Relaxed surfaces of Y3CNF2 (R-3m)

Miller indices refer to the conventional cell with roughly a = 3.6 Å, c = 55.3 Å. A slab's termination, or an adsorbate's site, needn't be the most stable one. Unless it was free, the lattice is the bulk crystal's, which may come from another functional.

A (0001) slab (2 C, 4 F, 2 N and 6 Y atoms), relaxed in r2SCAN with the first 6 atoms held:
14
Lattice="3.6011 0 0 -1.8005 3.1186 0 0 0 32.27" pbc="T T F"
F 0 2.079 12.613
F 0 0 14.057
Y 0 2.079 15.184
N 1.801 1.04 16.28
Y 0 0 17.978
C 0 2.079 19.339
F 0 0 7.627
Y 0 2.079 8.766
C 1.801 1.04 10.133
Y 0 0 11.495
Y 1.801 1.04 20.698
N 0 0 22.394
Y 0 2.079 23.493
F 1.801 1.04 24.653

A (1 0 -1 10) slab (8 C, 16 F, 8 N and 24 Y atoms), relaxed in r2SCAN:
56
Lattice="3.6011 0 0 0 21.1455 0 0 0 25.4963" pbc="T T F"
F 0 14.468 7.428
F 1.801 7.419 7.704
Y 1.801 15.802 8.209
Y 0 8.707 8.407
N 0 17.212 8.563
C 1.801 10.385 8.726
Y 1.801 19.304 8.67
Y 0 12.049 8.832
C 0 20.853 8.888
Y 1.801 1.511 9.008
N 0 3.448 9.209
F 1.801 13.623 9.194
Y 1.801 4.88 9.307
F 0 6.496 9.502
F 1.801 15.818 10.434
F 0 8.716 10.677
Y 0 17.352 10.859
Y 1.801 10.242 11.098
N 1.801 18.794 11.182
C 0 11.962 11.347
Y 0 20.811 11.261
C 1.801 1.345 11.411
Y 0 3.05 11.598
N 1.801 5.09 11.609
Y 1.801 13.625 11.624
Y 0 6.526 11.937
F 0 15.13 12.029
F 1.801 8.041 12.292
F 0 17.386 13.204
F 1.801 10.296 13.467
Y 1.801 18.901 13.56
Y 1.801 1.231 13.898
Y 0 11.802 13.872
N 0 20.336 13.888
C 0 2.936 14.085
C 1.801 13.465 14.149
Y 1.801 4.616 14.236
N 0 6.632 14.315
Y 0 15.185 14.398
Y 1.801 8.074 14.637
F 1.801 16.71 14.819
F 0 9.609 15.062
F 1.801 18.931 15.994
Y 0 20.547 16.19
N 1.801 0.833 16.288
F 0 11.803 16.302
Y 0 2.77 16.488
C 1.801 4.574 16.608
Y 1.801 13.377 16.664
Y 0 6.122 16.826
C 0 15.041 16.771
N 1.801 8.214 16.933
Y 1.801 16.72 17.089
Y 0 9.625 17.288
F 0 18.008 17.792
F 1.801 10.958 18.069
